Relaxed structures: amorphous Al36B31Mg17Zr16 oxynitride with 8% N

A learned potential made each cell by melting and quenching, and DFT then relaxed it at 0 K.

A cell of the glass, with its volume free (Al15B12Mg7N5O54Zr7), relaxed in r2SCAN+rVV10:
100
Lattice="10.4158 0 0 0 10.4158 0 0 0 10.4158" pbc="T T T"
O 6.883 6.684 0.194
O 9.576 0.901 0.255
Al 7.129 8.361 0.325
O 6.165 4.465 0.373
Al 1.386 7.019 0.4
Al 4.992 0.377 0.577
O 1.516 1.73 0.596
Al 9.417 9.552 0.764
O 6.632 1.175 0.894
B 6.815 5.573 0.946
B 2.666 2.401 0.981
O 2.6 3.821 1.01
O 0.238 8.204 0.989
O 9.92 3.645 1.224
N 3.883 1.788 1.406
Al 10.285 1.962 1.621
Mg 5.354 3.271 1.72
O 8.029 8.926 1.741
O 1.929 6.383 1.999
O 4.295 10.023 2.086
O 7.269 5.485 2.229
O 0.011 9.959 2.301
B 2.95 4.285 2.373
B 3.796 0.853 2.546
B 0.453 8.599 2.48
Al 7.234 1.234 2.62
Mg 0.31 4.833 2.614
O 4.23 4.592 2.651
B 2.574 7.455 2.653
O 8.973 1.247 2.828
O 3.892 7.502 2.863
O 6.762 2.881 3.042
O 1.784 8.521 2.983
O 0.766 1.656 3.16
O 1.973 4.046 3.304
B 10.258 0.544 3.37
O 9.97 7.82 3.371
Al 4.921 8.972 3.403
Al 7.593 4.367 3.526
O 6.479 10.308 3.495
O 6.145 7.669 3.675
Mg 4.927 6.026 3.797
Zr 7.842 8.588 3.793
N 3.509 1.115 3.871
O 9.303 4.43 3.994
O 10.278 10.321 4.614
Zr 2.038 2.361 4.811
B 3.472 0.161 5.001
O 6.584 4.924 4.962
N 4.389 9.458 5.134
O 8.372 7.018 5.212
Zr 10.336 7.432 5.347
O 3.74 6.427 5.408
O 7.863 9.679 5.527
O 7.678 1.882 5.633
Al 9.923 4.156 5.637
Mg 6.124 0.273 5.655
O 0.711 5.554 5.735
O 0.095 2.497 5.784
N 2.565 0.642 5.975
O 2.758 3.753 6.031
Zr 9.247 0.722 6.117
Al 4.41 7.901 6.131
Al 2.535 5.449 6.235
Al 7.055 6.195 6.302
Zr 6.538 3.275 6.445
O 1.452 8.153 6.478
O 5.072 1.964 6.609
O 6.101 7.641 6.583
O 8.636 4.437 6.826
O 9.74 8.873 6.923
B 0.683 9.057 7.164
B 2.157 0.572 7.293
Mg 7.82 8.542 7.366
O 6.169 5.03 7.538
O 8.277 6.588 7.701
O 3.795 8.11 7.801
O 6.673 10.154 7.767
N 1.109 10.203 7.867
B 8.539 5.292 7.995
O 2.651 5.982 7.956
O 9.107 1.217 8.143
O 2.517 1.591 8.21
Al 4.21 2.089 8.178
O 6.743 2.712 8.541
B 2.989 7.228 8.5
Mg 5.021 9.383 8.579
O 0.648 3.367 8.932
O 4.189 3.658 8.981
Zr 0.525 1.411 9.116
Al 5.88 4.21 9.082
O 8.602 4.758 9.226
O 4.832 0.835 9.263
Zr 7.382 0.853 9.251
Mg 2.355 4.482 9.304
O 8.342 9.216 9.708
O 2.632 7.579 9.761
Al 10.058 4.343 10.026
O 0.776 5.617 10.106
O 5.676 9.218 10.389

A cell of the glass, with its volume free (Al15B13Mg7N4O55Zr6), relaxed in r2SCAN+rVV10:
100
Lattice="10.4626 0 0 0 10.4626 0 0 0 10.4626" pbc="T T T"
O 9.909 9.595 0.236
Al 3.06 7.522 0.302
O 1.643 0.719 0.605
O 1.324 7.499 0.687
O 3.773 6.075 1.012
O 4.048 8.839 1.015
O 6.84 2.647 1.089
B 5.137 6.014 1.083
Al 0.053 0.675 1.403
O 5.722 0.147 1.62
O 7.406 7.98 1.587
Al 7.062 1.215 1.991
O 8.744 0.66 2.179
O 5.753 6.364 2.332
Mg 1.163 6.736 2.409
B 6.329 7.639 2.363
Mg 9.051 8.939 2.424
O 0.364 2.04 2.612
Al 4.452 9.782 2.622
O 0.469 9.741 2.673
O 2.754 10.439 2.861
O 9.865 7.146 3.123
O 5.703 8.538 3.14
B 1.754 9.518 3.065
Mg 2.212 2.003 3.178
O 3.525 4.134 3.342
Al 9.369 1.804 3.538
B 4.599 3.285 3.576
O 6.803 1.487 3.746
O 4.238 1.999 3.692
O 5.918 3.753 3.693
O 2.117 8.297 3.685
B 7.034 2.848 3.788
O 1.777 5.662 3.837
O 8.332 3.23 3.88
B 3.068 5.328 3.942
B 9.154 6.498 4.092
Mg 5.959 5.789 4.341
O 7.822 6.372 4.271
O 8.418 9.359 4.264
O 4.595 9.996 4.548
O 3.991 6.092 4.616
Mg 6.552 9.57 4.733
O 9.748 0.766 4.973
Mg 0.868 7.259 5
B 9.449 9.873 4.968
O 2.055 2.008 5.17
O 9.837 6.056 5.254
Zr 3.822 8.147 5.256
O 5.821 7.628 5.484
Zr 3.723 1.159 5.633
O 10.206 9.033 5.812
O 6.845 4.76 5.963
O 2.499 9.987 6.023
Al 8.275 5.866 6.111
O 5.273 3.031 6.323
Mg 0.67 1.328 6.38
B 6.539 3.539 6.418
O 2.145 7.298 6.49
O 6.615 10.103 6.665
O 7.555 2.689 7.01
O 8.18 7.438 7.022
O 9.914 2.573 7.209
B 8.882 3.345 7.241
O 4.263 8.619 7.185
Zr 6.151 8.051 7.422
Al 9.405 8.656 7.351
O 8.827 4.732 7.483
O 3.55 1.797 7.623
Al 7.401 0.809 7.668
Al 4.224 3.426 7.726
Zr 2.28 9.154 7.834
Al 2.308 6.222 7.893
N 2.851 4.511 8.03
O 8.865 10.277 8.021
O 5.755 6.129 8.056
O 1.085 0.463 8.237
O 0.331 8.43 8.439
O 0.794 5.476 8.615
B 1.622 4.265 8.74
O 5.517 3.927 8.98
O 2.887 7.425 9.024
O 6.533 1.137 9.149
Al 9.519 5.362 9.079
B 5.74 5.36 9.165
O 3.439 10.054 9.204
Al 10.096 0.2 9.257
N 1.188 3.172 9.525
O 6.423 8.621 9.479
Zr 2.517 1.529 9.589
N 8.984 6.888 9.842
B 10.273 2.945 9.933
O 9.328 3.9 9.968
Al 5.956 2.568 10.11
Al 10.399 7.959 10.147
Zr 5.161 10.137 10.168
O 9.844 1.633 10.253
O 4.384 1.785 10.37
Al 7.33 7.266 10.398
N 6.041 5.881 10.455

A cell of the glass, with its volume free (Al14B13Mg7N5O54Zr7), relaxed in r2SCAN+rVV10:
100
Lattice="10.2923 0 0 0 10.2923 0 0 0 10.2923" pbc="T T T"
Mg 7.844 1.751 0.015
Mg 5.456 4.307 0.205
O 1.451 4.443 0.204
O 9.817 1.725 0.302
B 2.808 4.741 0.449
O 3.309 8.213 0.672
O 5.701 6.204 0.795
Mg 4.532 9.726 0.805
Mg 10.212 3.556 1.013
B 5.645 1.486 1.068
O 3.701 3.958 1.072
N 8.168 6.603 1.305
O 8.103 3.467 1.379
O 1.307 9.48 1.35
O 6.81 0.892 1.466
B 6.776 6.753 1.514
O 4.477 1.178 1.703
Al 2.027 7.947 2.06
O 2.101 6.165 2.195
Zr 0.156 0.648 2.269
N 1.108 2.482 2.486
Mg 3.226 2.716 2.509
O 8.768 9.552 2.612
B 8.221 3.14 2.678
B 0.852 6.024 2.699
O 0.209 7.335 2.696
O 6.532 7.557 2.668
Al 8.658 7.735 2.659
O 8.763 1.871 3.018
Al 7.491 0.596 3.079
N 0.184 4.841 3.191
B 0.714 3.464 3.433
O 2.282 8.435 3.734
O 6.326 1.943 3.788
O 7.917 4.015 3.768
O 5.176 4.607 3.831
O 3.259 1.363 4.001
O 2.879 4.185 4.201
Al 6.023 8.236 4.159
O 6.663 9.858 4.209
O 0.548 0.059 4.277
O 4.433 8.938 4.331
Al 9.099 5.218 4.436
O 8.732 7.041 4.455
Al 6.313 3.531 4.602
B 4.063 4.758 4.59
Mg 0.392 8.275 4.573
B 3.204 8.459 4.697
O 0.633 3.087 4.789
Zr 4.996 0.8 4.867
Zr 1.734 1.372 5.217
O 1.249 6.597 5.257
O 6.41 7.383 5.598
O 5.036 2.601 5.799
Zr 1.58 4.762 5.789
O 4.042 5.414 5.836
O 2.978 8.185 6.026
O 9.641 4.835 6.089
O 6.75 4.353 6.152
Al 8.242 7.621 6.182
O 3.036 0.429 6.462
B 7.014 0.048 6.742
O 10.089 8.144 6.666
O 7.887 9.31 6.652
O 5.616 10.104 6.729
N 7.381 1.428 6.823
O 2.176 2.963 6.823
Al 1.474 7.448 6.897
Zr 5.672 6.094 7.009
B 8.536 1.976 7.419
O 7.798 6.364 7.37
Zr 6.031 2.979 7.498
O 9.753 1.388 7.584
Al 8.754 4.898 7.612
O 1.601 5.813 7.642
Zr 3.881 9.331 7.657
B 2.646 2.486 8.002
O 8.249 3.205 8.113
Mg 9.212 9.46 8.085
O 4.042 2.459 8.283
O 4.793 7.463 8.296
O 2.231 8.366 8.358
O 5.762 4.734 8.562
O 1.883 2.079 9.015
Al 0.364 1.307 9.124
O 9.618 5.363 9.114
O 0.417 9.904 9.183
O 7.623 0.056 9.293
O 4.074 0.331 9.339
B 4.528 1.636 9.335
Al 1.195 5.757 9.336
O 8.21 8.145 9.311
B 7.223 9.093 9.682
O 3.185 5.817 9.915
Al 1.461 8.772 9.929
Al 9.054 6.811 10.048
N 5.634 2.198 10.062
Al 4.512 7.104 10.07
O 0.564 7.242 10.148
O 6.013 8.745 10.271

A cell of the glass, with its volume free (Al16B13Mg7N5O55Zr6), relaxed in r2SCAN+rVV10:
102
Lattice="10.5595 0 0 0 10.5595 0 0 0 10.5595" pbc="T T T"
O 6.037 0.044 0.071
O 8.73 5.135 0.128
O 6.798 7.91 0.195
B 3.459 5.49 0.386
O 9.692 8.744 0.457
O 3.1 0.947 0.7
O 4.724 5.829 0.748
Al 0.847 4.64 0.922
O 0.58 6.355 0.896
N 1.971 8.742 0.851
Mg 7.797 6.546 1.084
O 2.681 4.675 1.211
Al 6.075 9.214 1.155
B 3.201 8.665 1.324
O 7.316 2.35 1.468
O 4.435 8.642 1.62
B 3.311 1.813 1.725
Mg 8.625 3.76 1.663
Al 10.42 7.753 1.702
O 10.535 3.629 2.03
O 6.662 5.236 1.978
B 5.305 5.535 1.957
O 4.619 2.068 2.097
O 2.412 2.501 2.473
O 8.883 7.157 2.492
Al 7.3 0.971 2.585
O 6.53 9.917 2.698
O 8.98 0.707 2.905
Al 3.254 4.115 3.033
N 4.632 5.311 3.182
O 0.728 1 3.382
Al 0.78 2.871 3.386
O 0.367 8.072 3.412
B 4.79 1.791 3.543
O 8.278 3.795 3.587
Zr 6.323 3.919 3.649
B 9.977 0.575 3.763
O 6.215 1.765 3.808
O 1.78 4.359 3.897
O 2.317 9.312 3.879
O 4.043 0.671 4.043
B 1.636 8.172 4.039
Al 9.377 7.351 4.147
Al 2.226 0.401 4.248
O 4.297 3.03 4.308
O 9.964 5.785 4.747
Mg 5.397 9.815 4.727
N 2.053 7.079 4.844
O 10.411 2.999 4.901
Al 9.187 4.223 4.981
Al 1.145 5.516 5.01
Mg 5.061 6.303 4.991
O 9.879 0.169 5.063
O 6.715 5.124 5.203
O 8.584 8.251 5.356
O 2.075 1.488 5.65
N 4.285 8.097 5.646
O 7.064 0.075 5.858
B 3.019 7.37 5.872
Al 8.723 9.792 6.089
Zr 3.935 1.987 6.215
Mg 0.148 1.622 6.25
B 7.089 1.371 6.353
O 6.134 2.384 6.468
O 4.53 0.169 6.658
O 8.633 4.118 6.673
O 1.25 5.067 6.682
O 4.785 5.402 6.715
O 8.352 1.668 6.837
O 1.878 9.634 6.85
Zr 6.586 4.645 7.243
N 2.651 6.992 7.314
O 10.097 10.018 7.394
B 8.709 2.865 7.529
B 1.428 6.142 7.484
Zr 3.814 9.032 7.467
B 0.832 9.517 7.65
O 10.099 2.711 7.913
O 3.583 2.9 7.951
Al 4.101 6.071 8.254
O 7.559 6.143 8.335
O 7.883 9.03 8.427
O 0.433 6.323 8.474
O 5.104 7.602 8.496
O 7.845 3.327 8.642
B 4.566 3.235 8.843
O 5.093 4.503 8.917
Zr 9.398 4.992 8.9
Al 6.825 7.72 8.969
O 0.941 9.021 8.961
O 3.504 10.139 9.265
Zr 9.398 9.863 9.476
O 5.136 2.239 9.608
Al 10.383 2.155 9.59
O 0.786 0.778 9.807
O 2.986 5.963 9.751
O 8.882 1.209 9.911
Mg 1.417 7.296 9.922
O 0.311 3.804 10.007
Al 4.518 0.691 10.153
Mg 7.079 1.94 10.161
Al 1.976 10.175 10.218

A cell of the glass, with its volume free (Al14B13Mg7N5O54Zr7), relaxed in r2SCAN+rVV10:
100
Lattice="10.2844 0 0 0 10.2844 0 0 0 10.2844" pbc="T T T"
O 2.284 8.122 0.037
O 7.389 9.776 0.01
Zr 3.952 6.684 0.243
O 4.817 0.934 0.27
Al 1.759 3.884 0.258
O 5.204 8.376 0.335
O 9.143 7.612 0.415
O 9.765 0.07 0.491
Zr 7.05 7.34 0.608
O 2.503 5.362 0.788
O 7.862 5.359 0.913
Al 9.543 5.972 0.901
N 2.568 0.083 0.983
O 7.567 2.352 1.003
Al 8.139 0.593 1.228
B 3.785 0.83 1.177
N 1.29 2.827 1.645
O 5.464 3.979 1.552
Zr 0.686 0.798 2.083
O 5.951 6.557 2.243
Mg 5.839 2.052 2.265
O 6.757 0.313 2.42
O 4.006 1.396 2.419
O 3.464 7.344 2.372
O 9.115 1.278 2.644
Al 8.412 2.864 2.551
Mg 1.92 6.155 2.598
N 10.123 6.432 2.634
O 7.954 8.599 2.616
Mg 2.666 9.078 2.634
B 0.824 3.718 2.672
O 0.729 9.107 2.75
N 9.741 4.033 2.947
Al 6.377 4.887 2.868
B 6.828 9.372 2.989
B 9.342 5.375 3.228
Al 9.612 8.148 3.153
Mg 2.846 2.602 3.298
O 6.987 3.281 3.422
O 1.902 4.364 3.388
O 5.797 8.876 3.709
O 8.082 5.66 3.812
O 1.383 1.413 3.94
Zr 4.822 7.147 3.928
O 5.257 5.225 4.252
O 2.841 8.829 4.648
O 2.494 6.458 4.686
O 9.556 8.178 4.981
O 9.465 0.311 5.147
O 3.468 3.128 5.164
Al 0.244 1.727 5.305
Al 2.271 4.559 5.256
B 2.282 7.659 5.307
O 0.827 3.584 5.477
Al 7.808 5.858 5.545
B 3.882 9.308 5.552
B 9.374 9.414 5.684
O 4.056 0.321 5.805
Mg 5.258 3.975 5.814
O 6.437 2.178 5.911
O 8.889 2.731 5.914
B 7.512 2.979 5.927
O 6.851 7.165 6.047
O 4.52 8.2 5.993
Al 3.009 1.71 6.192
O 7.234 4.334 6.183
O 9.448 5.817 6.329
Al 9.883 4.108 6.522
O 1.578 7.851 6.454
O 1.377 1.317 6.628
Al 10.089 7.445 6.718
O 2.541 5.107 6.93
O 4.877 5.53 7.045
O 9.262 9.073 7.035
Mg 5.637 1.031 7.244
B 3.592 5.789 7.475
O 3.939 2.094 7.658
Zr 5.733 7.475 7.664
O 0.179 3.672 8.102
O 5.507 9.565 8.121
N 3.476 6.906 8.425
Mg 0.879 1.436 8.472
O 0.2 7.454 8.475
Al 1.912 7.915 8.459
O 9.101 1.237 8.581
O 6.754 2.011 8.718
B 8.105 2.12 8.753
B 3.609 2.843 8.767
O 7.472 7.757 8.792
O 1.67 9.804 8.923
O 8.398 3.563 9.118
B 9.702 4.01 9.146
Zr 9.107 9.053 9.182
O 2.317 2.746 9.296
O 4.498 3.69 9.318
O 5.792 5.992 9.738
Al 5.681 9.887 9.823
Zr 6.358 3.908 10.092
O 0.045 4.691 10.181
B 2.197 9.498 10.188

A cell of the glass, with its volume free (Al15B13Mg7N4O55Zr6), relaxed in r2SCAN+rVV10:
100
Lattice="10.4152 0 0 0 10.4152 0 0 0 10.4152" pbc="T T T"
O 2.996 1.656 0.01
O 6.549 5.35 0.047
O 3.91 7.273 0.01
O 6.441 1.905 0.424
Zr 0.692 5.038 0.577
O 4.699 9.748 0.754
O 9.371 5.619 1.037
B 7.393 8.547 0.967
O 4.658 3.701 1.066
O 7.747 9.871 1.07
Zr 1.296 1.822 1.276
Al 7.667 5.809 1.333
Zr 4.553 1.502 1.416
Al 3.567 6.804 1.654
O 1.836 6.459 1.834
N 7.494 7.55 1.959
B 4.607 9.393 2.102
O 1.061 3.717 2.291
N 7.293 4.244 2.352
N 0.986 8.677 2.371
O 2.855 1.67 2.493
O 0.227 0.683 2.581
O 4.005 8.278 2.578
B 7.795 3.076 2.703
Al 5.445 4.125 2.694
O 4.388 5.628 2.746
B 1.078 7.347 2.701
B 0.117 9.661 2.72
O 5.055 10.39 2.911
O 8.116 1.879 3.052
O 5.252 2.427 3.169
Al 8.115 8.298 3.454
O 9.347 9.542 3.483
O 0.661 6.63 3.835
Mg 6.475 0.959 3.972
Al 9.606 0.957 4.154
Zr 1.3 4.202 4.237
B 4.455 5.788 4.215
Mg 3.702 1.673 4.369
O 6.974 9.314 4.439
O 5.522 4.646 4.485
Mg 3.836 8.629 4.589
O 10.035 2.65 4.698
O 4.943 6.97 4.748
O 2.903 10.36 4.665
O 8.35 7.133 4.784
O 3.204 5.344 4.9
O 2.215 2.768 5.1
O 0.564 0.256 5.243
Al 9.97 6.681 5.2
B 1.725 9.981 5.17
O 8.264 0.642 5.396
O 10.228 4.994 5.544
O 5.38 1.133 5.612
B 6.319 4.543 5.625
Mg 6.576 7.591 5.626
B 7.652 9.872 5.558
O 7.5 3.934 5.653
O 1.872 8.694 5.782
Al 9.17 3.62 5.902
Mg 0.86 1.912 6.356
O 4.709 8.803 6.384
Al 3.907 5.278 6.561
O 5.752 5.185 6.728
O 0.135 7.45 6.733
O 7.4 9.155 6.701
B 1.254 8.277 6.933
Zr 5.309 0.206 7.288
O 3.228 3.87 7.307
B 4.588 7.812 7.349
O 9.856 2.967 7.356
O 3.597 6.825 7.397
O 0.92 0.722 7.926
O 3.869 1.625 7.92
B 3.966 3.061 8.109
O 8.228 6.853 8.096
O 5.704 7.616 8.153
O 1.581 8.54 8.22
Al 7.514 8.537 8.446
Mg 6.874 5.536 8.505
Al 9.904 7.287 8.451
O 4.086 9.474 8.691
O 6.695 10.323 8.778
O 9.287 8.942 8.88
Zr 2.506 0.262 9.044
Al 9.313 2.896 9.009
O 7.748 3.666 9.016
Al 10.163 0.018 9.11
Mg 2.53 6.713 9.124
N 4.767 3.612 9.154
O 0.618 6.247 9.295
O 8.951 1.215 9.52
Al 5.041 8.477 9.858
Al 6.364 3.57 10.146
O 6.799 8.192 10.144
Al 7.447 0.624 10.223
O 0.22 3.167 10.223
B 3.987 4.117 10.261
O 2.842 4.841 10.282
O 0.963 0.109 10.393
